Relaxed structures: amorphous Hf55La36Ta9 oxide

A learned potential made each cell by melting and quenching, and DFT then relaxed it at 0 K.

A cell of the glass, with its volume free (Hf19La13O65Ta3), relaxed in r2SCAN+rVV10:
100
Lattice="11.1431 0 0 0 11.1431 0 0 0 11.1431" pbc="T T T"
O 9.047 0.631 0.14
Hf 1.378 7.078 0.112
O 2.469 8.906 0.075
Hf 2.422 11.088 0.38
Hf 8.133 2.4 0.458
Hf 0.501 3.384 0.544
O 3.273 6.481 0.483
O 6.084 7.123 0.563
La 8.851 9.524 0.586
Hf 4.366 8.237 0.666
O 0.724 1.289 0.762
O 3.521 1.692 0.918
O 2.11 4.118 1.337
La 9.507 5.897 1.281
O 4.234 10.237 1.252
O 6.414 1.404 1.382
O 7.909 4.159 1.571
O 5.12 3.846 1.77
O 0.638 6.789 1.956
O 10.562 3.627 2.207
O 1.808 10.44 2.192
Ta 4.737 2.072 2.253
O 7.129 9.96 2.331
O 8.408 7.713 2.435
O 8.829 1.732 2.694
La 5.896 6.234 2.728
O 4.265 8.08 2.687
La 0.091 0.813 3.085
Hf 7.194 0.668 3.152
Hf 3.575 9.916 3.228
O 9.646 10.001 3.243
O 4.992 0.446 3.495
Hf 8.595 3.743 3.476
La 1.994 4.786 3.564
O 9.392 5.588 3.651
O 6.576 2.514 3.824
O 3.654 2.745 3.774
La 11.141 7.944 3.841
Ta 7.945 8.924 3.819
O 4.273 5.303 4.029
O 7.004 4.894 4.289
O 2.044 8.872 4.443
O 2.152 0.345 4.51
O 6.574 7.806 4.728
O 0.978 2.882 4.782
Hf 5.318 3.817 4.878
O 7.291 10.644 4.894
O 0.839 6.196 4.986
O 4.524 9.61 5.093
O 10.436 0.907 5.35
O 9.125 8.387 5.291
O 9.26 3.469 5.443
Hf 2.876 1.93 5.58
O 4.987 2.04 5.917
Hf 5.468 0.09 6.042
La 8.259 6.104 5.962
Hf 2.098 10.053 6.021
Ta 10.78 2.618 6.213
O 3.139 3.902 6.349
Hf 5.191 8.137 6.422
O 6.105 4.419 6.649
O 4.097 6.502 6.635
La 9.126 10.636 6.619
O 3.461 0.29 6.73
La 1.688 6.563 7.023
O 0.399 9.482 6.951
O 1.349 1.797 7.118
O 3.092 8.717 7.182
O 7.017 0.624 7.344
O 5.512 9.798 7.523
O 9.672 1.787 7.649
O 0.217 4.16 7.619
O 6.684 7.284 7.597
O 8.604 4.762 7.826
Hf 4.602 4.995 7.848
La 7.394 2.829 7.871
O 10.446 6.96 8.087
Hf 2.141 3.34 8.233
O 4.139 3.158 8.743
O 2.678 5.253 8.733
Hf 10.993 8.783 8.938
O 9.574 10.172 8.896
Hf 9.999 5.263 9.067
Hf 3.05 9.263 9.133
O 1.624 7.73 9.184
O 5.57 5.454 9.51
La 10.747 1.041 9.604
O 1.183 10.403 9.649
La 6.046 10.993 9.588
Hf 6.72 7.165 9.703
O 4.718 8.341 9.726
O 3.738 11.011 9.85
O 6.972 2.175 10.02
O 1.479 2.76 9.965
O 8.528 6.292 10.151
O 7.254 9.112 10.185
O 9.709 3.33 10.505
O 0.238 5.383 10.716
La 3.914 4.239 10.947
O 10.706 8.222 10.906

A cell of the glass, with its volume free (Hf20La13O67Ta3), relaxed in r2SCAN+rVV10:
103
Lattice="11.2086 0 0 0 11.2086 0 0 0 11.2086" pbc="T T T"
O 9.335 0.948 0.259
O 4.7 5.496 0.262
Hf 4.171 7.416 0.302
O 1.558 4.391 0.36
O 6.515 1.208 0.525
O 1.045 10.589 0.461
Hf 7.553 8.159 0.696
Ta 1.515 8.688 0.785
O 2.237 6.92 0.873
O 1.59 1.916 1.079
O 6.41 3.841 1.146
O 9.86 5.508 1.538
O 9.109 9.513 1.548
Hf 7.871 0.175 1.629
O 6.571 9.746 1.635
O 4.079 0.685 1.709
O 2.97 9.492 1.778
O 7.185 6.372 1.887
O 3.952 3.74 2.041
Hf 2.064 0.304 2.153
Hf 5.381 2.186 2.169
Hf 8.281 4.406 2.169
Hf 5.304 5.354 2.237
O 4.731 7.401 2.244
Hf 1.936 3.564 2.263
O 0.251 8.566 2.267
O 8.677 2.381 2.475
O 0.096 0.15 2.896
O 11.178 3.584 2.998
O 6.468 0.686 3.061
La 4.849 9.855 3.216
Ta 10.185 9.685 3.293
Hf 10.318 1.887 3.47
O 2.093 1.972 3.547
O 6.459 3.989 3.456
La 10.985 6.008 3.485
O 8.923 11.149 3.512
O 2.076 5.163 3.704
O 8.742 5.161 4.046
O 4.669 2.277 4.13
O 9.395 8.158 4.147
O 2.677 10.808 4.075
O 4.799 5.719 4.189
La 7.139 7.19 4.738
Hf 3.059 6.603 4.753
O 1.279 7.609 4.757
O 3.744 8.533 5.101
O 11.14 9.959 5.122
La 7.283 0.882 5.183
Hf 5.342 3.925 5.222
O 6.197 9.385 5.183
Hf 3.089 1.365 5.271
O 9.631 2.125 5.326
Hf 1.922 9.468 5.483
O 4.998 0.54 5.943
O 10.96 5.387 5.927
O 1.34 1.888 6.242
O 6.763 2.973 6.239
O 3.786 3.132 6.343
La 8.852 4.367 6.339
O 5.99 5.645 6.392
La 10.503 7.749 6.405
O 8.427 6.749 6.519
O 8.496 10.663 6.529
O 3.256 6.024 6.62
O 2.901 10.773 6.647
Hf 4.847 9.847 6.684
La 10.658 0.526 6.946
La 1.593 4.186 6.895
O 1.239 8.629 7.323
Hf 5.072 6.72 7.844
O 6.544 8.212 7.787
O 3.91 8.431 7.823
La 4.984 1.985 8.149
O 9.278 8.704 8.345
Hf 7.72 10.091 8.279
O 5.825 10.801 8.268
O 9.405 5.456 8.521
Hf 8.164 6.976 8.647
O 8.748 0.598 8.844
O 2.268 3.342 8.909
Hf 2.156 7.831 8.904
O 0.266 11.113 8.904
O 1.42 5.887 9.051
O 7.14 2.761 9.214
O 6.503 5.878 9.154
O 10.427 2.768 9.323
O 3.785 6.533 9.452
O 3.758 0.842 9.711
O 4.675 3.715 9.695
La 1.547 1.408 10.028
Ta 8.848 2.146 10.059
Hf 2.898 4.764 10.146
O 0.565 8.176 10.331
Hf 6.43 4.277 10.378
O 7.717 9.868 10.387
La 10.156 9.982 10.377
O 3.061 8.884 10.47
La 10.596 5.348 10.561
O 8.762 7.225 10.597
O 5.878 8.147 10.844
La 5.13 10.645 10.76
O 8.543 3.86 11.07

A cell of the glass, with its volume free (Hf19La12O66Ta4), relaxed in r2SCAN+rVV10:
101
Lattice="11.1609 0 0 0 11.1609 0 0 0 11.1609" pbc="T T T"
Hf 9.557 5.681 0.019
O 5.855 0.261 0.114
Hf 5.476 5.712 0.114
La 0.432 9.45 0.096
La 0.495 1.85 0.222
O 3.474 6.62 0.179
Ta 7.902 0.153 0.441
O 9.434 3.73 0.544
O 2.054 3.868 0.665
Hf 3.954 10.782 0.676
Hf 3.868 2.98 0.792
O 5.947 7.505 0.825
O 0.164 6.393 0.986
O 2.605 9.369 1.147
O 2.92 1.23 1.241
O 7.767 1.729 1.456
Hf 7.687 8.329 1.57
O 4.554 4.765 1.708
O 0.445 0.114 1.803
O 8.768 6.515 1.752
O 9.896 8.754 1.911
O 7.834 10.351 2.181
O 4.983 2.34 2.395
La 4.012 7.781 2.392
O 4.642 10.278 2.506
Hf 10.594 7 2.744
La 8.64 3.586 2.785
O 1.326 7.762 3.039
O 6.886 5.004 3.228
O 6.651 8.008 3.262
La 10.055 10.657 3.407
La 2.307 10.917 3.353
La 6.284 0.624 3.522
O 10.487 5.046 3.528
Hf 5.157 3.958 3.566
O 9.122 1.518 4.018
O 4.601 6.149 4.123
O 3.393 3.72 4.526
Hf 6.679 6.516 4.589
O 3.171 8.747 4.559
O 0.833 1.467 4.653
O 6.428 2.706 4.666
O 10.74 7.225 4.799
O 9.032 9.296 4.856
O 0.804 9.859 4.944
O 3.588 0.775 5.036
Ta 1.487 7.847 5.002
O 8.955 3.788 5.349
O 1.851 6.015 5.296
O 8.497 6.171 5.361
Ta 10.218 5.372 5.461
O 6.591 10.553 5.493
Hf 2.426 2.257 5.597
Hf 10.076 2.057 5.67
Hf 3.711 5.473 5.861
O 0.216 3.645 5.97
O 5.834 5.026 5.979
O 6.584 7.946 6.116
Ta 7.912 9.319 6.271
La 4.611 9.591 6.277
Hf 7.17 3.441 6.514
O 10.3 0.283 6.662
O 3.795 7.159 6.873
O 0.94 8.255 6.877
Hf 0.828 10.338 6.938
O 3.171 3.759 7.06
O 8.583 2.009 7.22
O 1.798 1.23 7.347
O 10.781 5.868 7.28
O 9.019 8.098 7.352
O 2.693 9.96 7.672
O 7.872 10.388 7.923
O 4.976 0.296 8.021
O 5.897 3.024 8.021
O 8.016 4.636 7.968
La 0.76 3.845 8.235
Hf 10.734 7.639 8.341
La 7.32 6.779 8.445
O 5.743 8.685 8.488
Hf 9.457 0.445 8.607
O 10.822 9.855 8.619
Hf 3.083 0.473 8.819
Hf 4.297 3.903 8.818
La 3.498 7.78 9.075
O 10.558 2.049 9.206
O 2.57 5.097 9.221
O 5.139 5.805 9.248
Hf 6.153 10.465 9.288
O 7.678 0.881 9.706
O 3.334 2.342 9.764
La 7.703 3.233 9.804
O 9.422 7.18 9.821
O 1.152 7.569 9.773
O 11.127 4.944 10.036
O 4.109 10.068 9.969
O 1.684 0.102 10.24
O 5.341 3.64 10.681
O 7.473 5.475 10.701
O 9.727 0.074 10.915
Hf 1.677 5.683 10.95
O 7.508 9.445 10.932

A cell of the glass, with its volume free (Hf20La13O67Ta3), relaxed in r2SCAN+rVV10:
103
Lattice="11.2667 0 0 0 11.2667 0 0 0 11.2667" pbc="T T T"
O 8.54 6.491 0.17
O 0.969 6.882 0.24
O 5.54 7.259 0.19
La 10.357 8.344 0.539
O 2.1 0.995 0.606
Hf 9.186 2.07 0.688
O 5.801 3.512 0.771
O 0.868 3.843 0.792
O 8.088 9.347 0.762
O 5.257 0.906 0.851
Hf 3.647 10.828 0.942
O 3.057 8.726 1
La 3.121 3.024 1.082
O 0.272 10.265 1.067
O 5.407 9.713 1.187
Hf 6.986 10.907 1.51
O 9.597 3.9 1.641
Ta 4.679 7.955 1.802
O 7.782 1.589 2.111
O 10.633 1.654 2.129
O 3.615 6.402 2.237
Hf 1.529 6.829 2.205
Ta 0.118 3.435 2.541
La 8.512 5.84 2.522
O 10.684 6.978 2.476
Hf 6.208 2.86 2.611
O 6.345 7.322 2.848
O 3.077 11.195 2.827
La 0.767 0.008 2.997
O 4.267 3.394 3.15
O 1.26 5.075 3.126
O 1.576 2.351 3.199
O 6.737 4.508 3.507
O 4.425 8.838 3.518
O 7.13 10.446 3.502
O 5.663 1.299 3.779
O 1.604 7.948 3.828
La 4.631 5.51 4.15
O 10.458 3.733 4.264
Hf 6.314 8.771 4.366
La 3.509 1.611 4.663
O 9.052 0.567 4.913
O 9.078 5.995 4.888
O 8.276 8.528 4.966
La 0.243 6.078 5.074
Hf 6.896 0.624 5.175
O 0.103 10.406 5.169
O 7.648 2.606 5.469
O 5.293 7.356 5.52
La 3.047 8.726 5.539
Hf 9.68 2.439 5.558
O 5.618 10.234 5.707
O 2.619 6.263 5.805
Hf 9.471 10.003 5.789
O 10.301 8.076 6.279
O 2.761 11.195 6.282
O 0.084 1.617 6.376
O 5.446 1.721 6.411
Ta 8.532 6.965 6.38
O 4.854 4.802 6.508
O 2.966 2.94 6.617
Hf 6.365 3.491 6.776
O 0.724 4.489 6.765
O 7.288 5.47 6.855
O 7.816 10.841 6.969
Hf 0.905 11.021 6.965
Hf 2.739 4.836 7.231
O 7.139 8.143 7.187
O 9.52 3.15 7.44
Hf 5.544 6.743 7.459
O 1.472 9.024 7.459
O 10.333 10.23 7.627
O 9.652 6.412 7.836
Hf 6.037 10.019 7.787
O 4.543 8.621 7.887
Hf 0.279 3.005 8.038
Hf 10.936 8.118 8.294
La 3.594 1.469 8.362
O 3.894 6.081 8.536
O 1.133 1.005 8.682
O 6.399 3.386 8.726
O 5.755 0.516 8.925
O 1.997 3.851 8.948
O 0.984 6.678 8.908
La 8.612 4.76 9.211
O 6.66 6.467 9.227
La 8.831 10.78 9.363
O 6.856 9.479 9.505
O 10.79 4.051 9.643
La 2.725 8.275 9.628
O 9.291 8.397 9.592
O 0.432 9.385 9.86
O 4.275 2.612 10.178
O 2.952 10.567 10.214
Hf 6.211 1.965 10.441
Hf 1.121 5.128 10.387
La 5.076 5.084 10.418
O 10.349 0.966 10.606
Hf 7.338 7.871 10.599
Hf 0.891 11.246 10.621
O 8 3.075 10.68
O 7.711 0.617 11.095
O 2.978 5.109 11.149

A cell of the glass, with its volume free (Hf19La13O65Ta3), relaxed in r2SCAN+rVV10:
100
Lattice="11.3049 0 0 0 11.3049 0 0 0 11.3049" pbc="T T T"
Hf 3.23 4.057 0.196
O 5.606 10.227 0.282
O 7.847 6.566 0.569
O 3.692 1.002 0.81
Hf 1.534 1.344 0.752
Hf 3.725 10.312 0.809
O 10.381 5.958 0.877
O 3.817 5.914 1.046
O 1.397 7.696 0.995
Hf 8.772 4.605 1.092
O 10.136 8.753 1.168
O 1.703 10.677 1.235
O 4.997 3.497 1.327
La 9.562 1.091 1.41
O 10.491 3.47 1.432
Hf 5.906 6.077 1.502
Hf 8.186 8.353 1.603
O 7.971 2.74 1.675
O 2.368 3.11 1.809
Hf 11.122 7.358 2.31
O 6.221 7.874 2.267
O 0.507 1.492 2.473
Hf 4.272 1.95 2.621
O 7.4 5.076 2.554
O 3.739 9.421 2.62
Hf 0.573 3.579 2.836
La 2.879 7.217 2.819
O 5.854 0.843 2.92
O 7.897 9.901 2.979
O 10.358 10.597 3.047
O 0.729 5.62 3.083
O 9.178 7.263 3.187
O 4.878 5.757 3.435
O 0.961 8.304 3.682
La 1.264 10.678 3.739
O 3.106 0.883 3.838
La 5.719 9.999 3.838
La 7.271 3.051 3.933
O 9.017 1.244 4.229
O 4.875 3.093 4.215
O 10.678 3.481 4.403
Ta 9.071 10.688 4.401
O 2.341 3.858 4.487
Ta 4.017 4.761 4.769
Hf 8.267 6.57 4.923
O 2.916 6.354 5.127
O 7.642 4.811 5.375
O 0.564 1.071 5.527
O 7.03 7.953 5.577
O 7.393 10.528 5.56
La 0.561 5.282 5.76
O 10.259 10.234 5.797
Hf 10.144 2.211 5.923
La 2.831 1.934 5.971
O 9.695 6.648 6.256
O 2.104 10.181 6.435
O 8.16 2.206 6.495
O 4.588 4.402 6.514
O 4.899 1.07 6.735
La 2.917 7.979 6.692
O 5.017 9.416 6.654
O 10.437 3.886 6.906
O 0.809 7.228 6.994
Ta 6.929 9.25 7.083
Hf 0.391 11.031 7.19
O 1.752 3.526 7.391
Hf 6.629 1.417 7.553
O 10.678 1.414 7.829
Hf 10.416 7.772 7.973
O 8.384 8.348 7.98
O 7.466 10.923 8.07
O 1.901 0.821 8.214
La 8.646 4.37 8.212
O 6.85 5.974 8.346
O 3.873 6.526 8.289
Hf 5.163 4.96 8.356
La 3.882 10.866 8.395
O 6.507 3.204 8.457
O 10.97 9.673 8.472
Hf 0.792 2.615 8.814
O 6.137 8.878 8.963
O 9.471 6.47 9.342
O 5.626 0.742 9.39
O 10.841 4.024 9.577
O 0.526 7.489 9.588
Hf 7.388 7.288 9.828
O 4.514 4.066 9.991
Hf 6.96 10.53 10.154
O 2.981 9.613 10.335
Hf 11.248 5.77 10.437
La 3.265 7.191 10.4
O 2.027 2.613 10.485
O 8.026 4.163 10.644
O 1.871 5.305 10.692
O 5.649 6.719 10.757
O 8.02 8.972 10.93
La 0.341 9.557 10.881
O 7.997 0.684 10.968
O 11.266 0.749 11.007
La 6.402 2.511 10.973

A cell of the glass, with its volume free (Hf20La13O67Ta3), relaxed in r2SCAN+rVV10:
103
Lattice="11.2464 0 0 0 11.2464 0 0 0 11.2464" pbc="T T T"
O 6.318 1.12 0.12
O 4.682 8.061 0.09
O 9.125 4.435 0.215
O 0.935 7.786 0.162
Hf 9.795 2.477 0.272
O 7.05 9.377 0.256
O 9.649 9.792 0.36
O 6.937 6.421 0.484
O 0.112 1.126 0.655
Hf 4.886 2.49 0.755
O 2.85 1.962 0.89
O 0.249 4.107 1.094
Hf 8.667 8.118 1.11
O 8.799 0.781 1.193
O 9.99 6.662 1.298
O 6.778 3.416 1.399
O 4.418 4.353 1.464
O 2.625 6.565 1.475
Hf 6.162 5.329 1.929
Hf 10.539 10.887 1.917
O 1.185 10.299 2.007
Hf 9.881 4.893 2.218
O 9.453 2.86 2.334
La 2.278 4.404 2.294
Hf 7.304 1.633 2.415
La 5.502 9.261 2.399
O 5.263 1.661 2.613
La 0.924 8 2.587
O 7.52 8.212 2.741
O 10.025 9.039 2.676
O 5.09 6.805 2.752
O 7.929 5.425 2.998
La 2.433 0.937 3.092
O 0.331 5.705 3.226
O 7.044 10.957 3.157
O 10.138 0.396 3.73
O 4.084 10.803 3.862
O 2.782 8.059 4.102
O 0.839 2.86 4.167
O 7.803 2.118 4.313
Hf 9.898 2.31 4.351
La 8.53 9.528 4.429
O 9.67 4.456 4.457
Hf 4.269 6.679 4.542
O 2.77 5.226 4.604
O 3.567 2.37 4.696
O 5.908 5.285 4.847
O 5.145 8.613 4.804
O 1.614 10.85 4.894
Ta 7.828 5.671 4.97
Ta 11.146 5.773 5.086
La 5.601 1.087 5.215
O 9.493 6.82 5.241
Hf 3.158 9.671 5.251
O 0.696 7.363 5.535
Hf 2.227 3.42 5.667
O 7.221 7.276 5.995
O 6.92 10.338 6.03
O 10.297 1.878 6.241
O 7.995 4.614 6.474
O 0.58 4.771 6.53
O 4.399 7.034 6.629
O 9.636 9.838 6.645
O 4.413 10.478 6.723
La 0.409 0.056 6.756
Hf 5.788 8.7 6.77
O 2.09 1.988 7.108
O 3.329 4.401 7.244
O 2.145 9.39 7.202
La 5.712 4.909 7.373
La 2.114 6.807 7.419
O 7.759 1.521 7.499
O 5.282 2.4 7.519
La 9.239 7.482 7.7
Hf 8.075 10.803 7.666
La 9.417 3.122 7.992
O 7.338 8.842 8.186
Hf 3.459 2.74 8.467
O 0.164 7.428 8.609
Hf 3.351 10.297 8.589
O 4.845 8.869 8.697
O 9.577 5.38 8.906
O 7.297 3.892 9.038
O 6.395 6.384 9.048
O 1.085 0.104 9.128
Hf 6.51 1.978 9.235
O 9.346 10.679 9.239
O 6.686 11.137 9.193
O 3.428 0.894 9.446
O 2.649 6.23 9.734
O 2.141 3.425 9.824
O 10.991 2.788 9.885
La 0.087 9.373 9.922
O 4.932 3.082 10.01
Hf 6.294 8.158 9.993
O 8.484 1.851 10.107
O 2.569 9.2 10.084
Hf 7.958 5.469 10.151
O 8.532 7.541 10.196
La 0.302 5.291 10.281
Hf 1.501 1.639 10.467
Hf 8.029 11.056 10.785
Ta 2.861 7.499 11.051
